Relaxed surfaces of CuGaBeSe3 (C2221)

Miller indices refer to the conventional cell with roughly a = 5.4 Å, b = 16.0 Å, c = 5.4 Å. A slab's termination, or an adsorbate's site, needn't be the most stable one. Unless it was free, the lattice is the bulk crystal's, which may come from another functional.

A (130) slab (6 Be, 6 Cu, 6 Ga and 18 Se atoms), relaxed in r2SCAN+rVV10:
36
Lattice="5.3566 0 0 0 11.4451 0 0 0 23.9144" pbc="T T F"
Se 2.698 4.771 6.619
Se 2.575 0.748 6.96
Se 2.797 8.652 7.229
Cu 1.701 2.877 7.507
Ga 1.781 6.561 7.72
Be 1.632 10.426 7.755
Cu 3.63 4.871 8.813
Ga 3.898 0.962 8.917
Se 5.217 2.98 8.958
Be 4.03 8.55 9.092
Se 5.274 10.388 9.061
Se 5.299 6.686 9.238
Se 2.642 8.462 10.911
Se 2.642 0.955 10.999
Ga 1.223 2.898 10.955
Se 2.609 4.881 11.004
Cu 1.326 10.436 10.97
Be 1.258 6.67 11.079
Be 3.936 4.776 12.836
Cu 4.004 1.009 12.945
Se 5.288 6.564 12.911
Se 5.32 10.49 12.915
Se 5.32 2.983 13.003
Ga 3.902 8.547 12.959
Se 2.621 4.759 14.677
Be 1.352 2.895 14.823
Se 2.596 1.057 14.853
Se 2.539 8.465 14.957
Ga 1.219 10.484 14.997
Cu 0.952 6.574 15.101
Be 4.31 1.019 16.16
Ga 4.459 4.884 16.194
Cu 4.38 8.568 16.407
Se 0.119 2.793 16.686
Se 5.254 10.697 16.954
Se 0.02 6.674 17.296

A (130) slab (6 Be, 6 Cu, 6 Ga and 18 Se atoms), relaxed in r2SCAN+rVV10:
36
Lattice="5.3566 0 0 0 11.4451 0 0 0 23.9017" pbc="T T F"
Se 5.148 10.265 6.721
Se 0.073 2.823 6.95
Se 0.171 6.788 7.101
Ga 4.355 0.814 7.621
Cu 4.41 4.813 7.623
Be 4.33 8.465 7.634
Cu 1.066 10.44 8.734
Ga 1.287 2.988 9.032
Be 1.246 6.683 8.992
Se 2.587 8.533 8.977
Se 2.516 0.888 9.102
Se 2.669 4.916 9.174
Se 5.305 6.574 10.904
Se 5.296 10.507 10.887
Cu 3.929 1.003 11.019
Be 3.967 4.771 11.018
Ga 3.92 8.54 10.995
Se 5.303 2.946 11.058
Se 2.625 4.684 12.844
Be 1.289 2.859 12.884
Cu 1.25 6.627 12.882
Ga 1.242 10.535 12.907
Se 2.626 1.056 12.998
Se 2.618 8.568 13.014
Se 5.347 2.714 14.727
Se 5.194 6.742 14.799
Be 3.924 0.947 14.91
Ga 3.966 4.642 14.87
Se 5.266 10.542 14.925
Cu 3.744 8.635 15.168
Cu 1.731 2.817 16.279
Ga 1.677 6.816 16.281
Be 1.652 10.61 16.268
Se 2.85 0.842 16.801
Se 2.751 4.807 16.952
Se 2.47 8.81 17.181

A (101) slab (12 Be, 12 Cu, 12 Ga and 36 Se atoms), relaxed in r2SCAN+rVV10:
72
Lattice="7.6027 0 0 0 16.1861 0 0 0 23.7015" pbc="T T F"
Se 6.574 0.129 6.527
Se 2.85 4.954 6.677
Se 2.84 0.207 6.969
Se 6.68 5.146 6.978
Se 2.83 10.974 7.028
Se 6.645 11.005 6.992
Cu 4.809 15.241 7.547
Ga 0.788 15.349 7.532
Be 1.052 4.237 7.594
Be 4.679 4.268 7.563
Cu 0.912 9.795 7.591
Ga 4.76 9.845 7.678
Cu 6.686 1.092 8.701
Cu 2.786 6.202 8.689
Ga 6.674 6.554 8.923
Se 4.621 7.82 8.889
Se 1.044 7.904 8.904
Be 6.649 12.148 8.887
Be 2.82 12.176 8.873
Se 0.912 13.41 8.905
Ga 2.909 1.394 9.038
Se 4.742 13.391 8.961
Se 4.873 2.744 9.103
Se 0.897 2.711 9.151
Cu 4.712 9.443 10.638
Ga 0.956 9.407 10.823
Se 2.832 10.918 10.776
Se 6.632 10.871 10.781
Se 2.856 5.147 10.866
Cu 0.954 14.754 10.87
Se 6.652 16.171 10.859
Se 2.819 0.02 11.03
Be 0.928 3.952 11.009
Be 4.778 3.953 10.991
Se 6.645 5.209 10.952
Ga 4.722 14.747 10.954
Ga 2.854 6.654 12.747
Se 4.757 8.113 12.671
Be 2.798 12.046 12.71
Be 6.647 12.045 12.692
Se 0.931 13.302 12.749
Cu 6.621 6.661 12.831
Se 0.923 8.078 12.843
Se 4.719 13.24 12.836
Ga 6.62 1.314 12.879
Se 0.943 2.777 12.92
Se 4.743 2.825 12.925
Cu 2.864 1.35 13.064
Se 2.702 10.837 14.599
Se 6.678 10.804 14.551
Se 2.833 5.298 14.74
Ga 4.666 9.487 14.664
Be 0.927 4.055 14.814
Be 4.755 4.083 14.829
Se 6.664 5.317 14.796
Ga 0.902 14.647 14.778
Se 2.955 15.913 14.812
Se 6.531 15.997 14.797
Cu 0.89 9.185 15.001
Cu 4.789 14.295 15.013
Ga 2.815 1.752 16.024
Cu 6.663 1.702 16.111
Be 6.523 12.33 16.108
Be 2.897 12.361 16.138
Cu 2.766 7.148 16.154
Ga 6.787 7.256 16.17
Se 0.93 2.912 16.709
Se 4.745 2.881 16.674
Se 4.735 8.3 16.733
Se 0.896 13.239 16.724
Se 4.725 13.047 17.024
Se 1.002 8.222 17.175

A (021) slab (6 Be, 6 Cu, 6 Ga and 18 Se atoms), relaxed in r2SCAN+rVV10 with the first 14 atoms held:
36
Lattice="5.3952 0 0 -2.6976 9.7051 0 0 0 27.1854" pbc="T T F"
Se 4.042 2.877 11.182
Cu 2.698 4.792 11.537
Se -1.39 6.749 11.848
Cu 2.698 8.705 12.159
Se 1.344 0.915 12.514
Be 0 2.647 12.957
Se 1.353 4.371 13.438
Ga 0 6.321 13.737
Se 1.39 8.227 14.081
Ga 2.698 0.428 14.425
Se 4.051 2.378 14.724
Be 2.698 4.102 15.205
Se -1.353 5.834 15.649
Cu 2.698 7.749 16.004
Se -0.942 3.751 6.917
Cu 2.84 2.431 7.665
Se -1.425 7.568 7.944
Cu 3.104 5.32 8.015
Se 1.354 1.375 8.984
Be -2.409 9.153 8.953
Ga -0.135 3.337 9.12
Se 1.383 5.172 9.58
Ga -0.062 7.077 9.835
Se 1.289 9.07 10.266
Be 2.713 1.166 10.765
Se 1.3 0.038 16.35
Cu -0.227 1.882 16.826
Se 1.315 3.773 16.953
Be 0.036 5.578 17.449
Se 1.287 7.336 17.857
Ga 3.129 3.378 18.406
Ga -0.116 9.296 18.39
Se 4.161 1.374 18.94
Be 3.035 7.124 19.111
Se -1.188 5.265 19.301
Se -1.561 8.776 20.134

A (031) slab (12 Be, 12 Cu, 12 Ga and 36 Se atoms), relaxed in r2SCAN+rVV10:
72
Lattice="5.3952 0 0 0 22.8084 0 0 0 23.8923" pbc="T T F"
Se 3.902 2.163 6.71
Se 4.05 21.011 6.674
Se 4.177 9.476 6.826
Se 3.935 13.544 6.97
Se 4.162 5.585 7.108
Se 4.178 17.066 7.193
Cu 3.052 11.391 7.492
Be 2.983 3.93 7.648
Cu 3.042 7.603 7.609
Ga 3.135 0.201 7.659
Be 2.982 15.282 7.749
Ga 3.273 19.131 7.901
Cu 5.115 1.87 8.763
Ga 5.213 9.392 8.924
Ga 5.265 13.235 8.921
Cu 5.087 20.763 8.854
Se 1.22 3.82 8.972
Be 5.292 5.724 8.975
Se 1.302 11.349 9.023
Se 1.269 15.286 9.046
Se 1.195 22.74 9.029
Be 0.022 17.083 9.053
Se 1.306 7.481 9.173
Se 1.294 18.975 9.226
Se 4.027 1.871 10.916
Se 4.004 5.788 10.888
Se 3.973 17.229 10.851
Ga 2.56 0 11.044
Ga 2.595 3.872 10.969
Be 2.603 7.6 11.019
Se 3.974 9.382 11.041
Cu 2.587 11.31 11.011
Se 3.937 13.286 10.962
Cu 2.639 15.25 10.989
Se 3.98 20.824 11.006
Be 2.625 19.022 11.065
Ga 5.258 17.065 12.849
Be 5.322 20.852 12.827
Cu 5.337 1.815 12.904
Se 1.239 3.779 12.931
Cu 5.284 5.756 12.881
Se 1.277 7.683 12.852
Be 5.301 9.465 12.873
Ga 5.293 13.194 12.924
Se 1.283 19.049 12.886
Se 1.306 11.277 13.005
Se 1.329 15.194 12.976
Se 1.276 22.644 13.041
Se 4.004 9.584 14.719
Se 3.991 20.899 14.667
Se 3.966 1.779 14.847
Be 2.72 22.79 14.84
Se 4 5.716 14.87
Be 2.594 11.341 14.918
Se 3.918 13.245 14.92
Se 3.892 17.134 14.863
Ga 2.567 3.83 14.971
Ga 2.516 7.673 14.968
Cu 2.389 19.111 15.039
Cu 2.417 15.195 15.129
Ga 0.575 20.743 15.992
Be 0.284 1.783 16.144
Be 0.285 13.135 16.245
Ga 0.438 16.864 16.234
Cu 0.344 9.462 16.284
Cu 0.355 5.674 16.4
Se 1.481 -0.001 16.7
Se 1.464 11.48 16.785
Se 1.237 3.521 16.923
Se 1.48 7.589 17.066
Se 1.205 14.903 17.182
Se 1.353 18.863 17.219

A (010) slab (4 Be, 4 Cu, 4 Ga and 12 Se atoms), relaxed in r2SCAN+rVV10:
24
Lattice="5.3566 0 0 0 5.3952 0 0 0 30.2984" pbc="T T F"
Se 2.811 1.392 8.075
Se 5.224 4.003 8.075
Be 1.339 0 8.204
Cu 1.339 2.698 9.469
Ga 4.017 0 9.642
Se 0.02 1.423 11.034
Se 2.659 3.972 11.034
Ga 1.339 0 12.452
Cu 4.017 2.698 12.506
Se 2.678 1.356 13.926
Se 0 4.039 13.926
Be 4.017 0 15.144
Be 1.339 2.698 15.155
Se 0 1.342 16.372
Se 2.679 4.054 16.372
Cu 1.339 0 17.793
Ga 4.017 2.698 17.846
Se 2.698 1.274 19.264
Se 5.337 4.121 19.264
Ga 1.339 2.698 20.656
Cu 4.017 0 20.83
Be 4.017 2.698 22.094
Se 0.133 1.305 22.223
Se 2.545 4.09 22.223

A (130) slab (10 Be, 10 Cu, 10 Ga and 30 Se atoms), relaxed in r2SCAN+rVV10 with the first 24 atoms held:
60
Lattice="5.3566 0 0 0 11.4451 0 0 0 31.5444" pbc="T T F"
Se 5.343 6.558 12.799
Be 4.017 4.759 12.901
Ga 4.017 8.548 12.875
Se 0 10.521 12.882
Cu 4.017 1.032 12.989
Se 0.014 2.973 13.029
Se 2.692 4.657 14.7
Cu 1.339 6.598 14.74
Be 1.339 2.871 14.828
Se 2.678 8.555 14.848
Se 2.665 1.072 14.931
Ga 1.339 10.527 14.854
Se 5.343 2.743 16.614
Be 4.017 0.944 16.716
Ga 4.017 4.733 16.69
Se 0 6.706 16.697
Cu 4.017 8.662 16.804
Se 0.014 10.604 16.844
Se 2.692 0.842 18.515
Cu 1.339 2.783 18.555
Be 1.339 10.501 18.643
Se 2.678 4.74 18.663
Ga 1.339 6.712 18.669
Se 2.665 8.702 18.746
Se 2.773 4.766 6.612
Se 2.639 0.768 6.962
Se 2.851 8.669 7.183
Cu 1.759 2.893 7.522
Ga 1.839 6.574 7.663
Be 1.692 10.443 7.735
Cu 3.679 4.862 8.82
Ga 3.957 0.971 8.922
Se 5.279 2.986 8.973
Be 4.085 8.555 9.047
Se 5.331 10.392 9.039
Se 0 6.686 9.174
Se 2.698 8.469 10.863
Cu 1.386 10.446 10.945
Se 2.7 0.962 11.007
Ga 1.281 2.903 10.974
Se 2.68 4.872 11.027
Be 1.325 6.658 11.002
Se 0.022 2.853 20.538
Be 4.004 8.603 20.542
Se 0.001 10.389 20.517
Ga 3.959 0.912 20.571
Cu 4.064 4.814 20.599
Se 0.019 6.791 20.681
Se 2.678 8.574 22.371
Se 2.653 4.868 22.506
Be 1.407 6.705 22.497
Se 2.6 0.829 22.571
Ga 1.279 2.844 22.623
Cu 1.001 10.398 22.724
Be 4.37 4.817 23.81
Ga 4.517 8.686 23.881
Cu 4.437 0.922 24.023
Se 0.173 6.591 24.361
Se 5.317 3.047 24.583
Se 0.095 10.494 24.932

A (101) slab (18 Be, 18 Cu, 18 Ga and 54 Se atoms), relaxed in r2SCAN+rVV10 with the first 36 atoms held:
108
Lattice="7.6027 0 0 0 16.1861 0 0 0 29.4033" pbc="T T F"
Ga 6.632 1.4 12.801
Cu 2.831 1.46 12.801
Se 0.923 2.861 12.788
Se 4.738 2.861 12.814
Cu 6.632 6.633 12.801
Ga 2.831 6.694 12.801
Se 0.9 8.093 12.83
Se 4.761 8.093 12.772
Be 2.831 12.126 12.801
Be 6.632 12.153 12.801
Se 0.943 13.325 12.808
Se 4.718 13.325 12.794
Se 2.846 0 14.672
Se 6.589 0 14.731
Be 0.916 4.033 14.702
Be 4.718 4.06 14.702
Se 2.804 5.232 14.695
Se 6.631 5.232 14.708
Ga 4.718 9.493 14.702
Cu 0.916 9.553 14.702
Se 2.823 10.954 14.715
Se 6.612 10.954 14.689
Cu 4.718 14.726 14.702
Ga 0.916 14.787 14.702
Ga 2.803 1.4 16.602
Cu 6.605 1.46 16.602
Se 0.909 2.861 16.615
Se 4.697 2.861 16.589
Cu 2.803 6.633 16.602
Ga 6.605 6.694 16.602
Se 0.932 8.093 16.573
Se 4.675 8.093 16.631
Be 6.605 12.126 16.602
Be 2.803 12.153 16.602
Se 0.89 13.325 16.596
Se 4.717 13.325 16.609
Se 6.572 0.132 6.51
Se 2.851 5.058 6.647
Se 2.825 0.206 6.905
Se 6.672 5.236 6.932
Se 2.82 11.031 7.037
Se 6.642 11.051 7.003
Be 1.047 4.321 7.539
Be 4.674 4.347 7.522
Cu 4.792 15.249 7.508
Ga 0.785 15.339 7.508
Cu 0.909 9.843 7.586
Ga 4.75 9.883 7.635
Cu 6.678 1.142 8.662
Cu 2.81 6.292 8.665
Ga 6.667 6.646 8.875
Se 4.626 7.919 8.935
Se 1.052 7.968 8.901
Be 2.82 12.193 8.913
Be 6.636 12.158 8.927
Se 0.902 13.419 8.922
Se 4.739 13.404 8.933
Ga 2.896 1.437 8.951
Se 4.86 2.793 9.036
Se 0.895 2.778 9.075
Se 6.661 0.022 10.814
Se 2.861 5.241 10.846
Ga 0.952 9.452 10.836
Cu 4.715 9.471 10.768
Se 2.793 0.026 10.917
Be 4.769 4.029 10.91
Be 0.928 4.054 10.912
Se 6.635 5.275 10.873
Se 6.628 10.919 10.87
Se 2.836 10.956 10.851
Cu 0.927 14.742 10.895
Ga 4.724 14.795 10.886
Se 6.642 0.026 18.486
Be 4.667 4.029 18.493
Be 0.905 4.054 18.491
Se 2.8 5.275 18.53
Se 2.807 10.919 18.533
Cu 0.905 14.742 18.509
Ga 4.711 14.795 18.517
Se 2.774 0.022 18.589
Se 6.574 5.241 18.557
Ga 0.881 9.452 18.567
Cu 4.72 9.471 18.635
Se 6.599 10.956 18.552
Se 0.937 2.778 20.328
Se 4.575 2.793 20.367
Ga 6.539 1.437 20.453
Ga 2.768 6.646 20.529
Se 4.809 7.919 20.468
Se 0.78 7.968 20.502
Be 2.799 12.158 20.476
Be 6.615 12.193 20.491
Se 0.93 13.419 20.481
Se 4.696 13.404 20.47
Cu 2.757 1.142 20.741
Cu 6.625 6.292 20.738
Cu 0.923 9.843 21.818
Ga 4.685 9.883 21.768
Be 0.785 4.321 21.864
Be 4.761 4.347 21.881
Cu 4.643 15.249 21.895
Ga 1.047 15.339 21.896
Se 6.615 11.031 22.367
Se 2.793 11.051 22.401
Se 6.61 0.206 22.499
Se 2.763 5.236 22.472
Se 6.584 5.058 22.757
Se 2.863 0.132 22.893
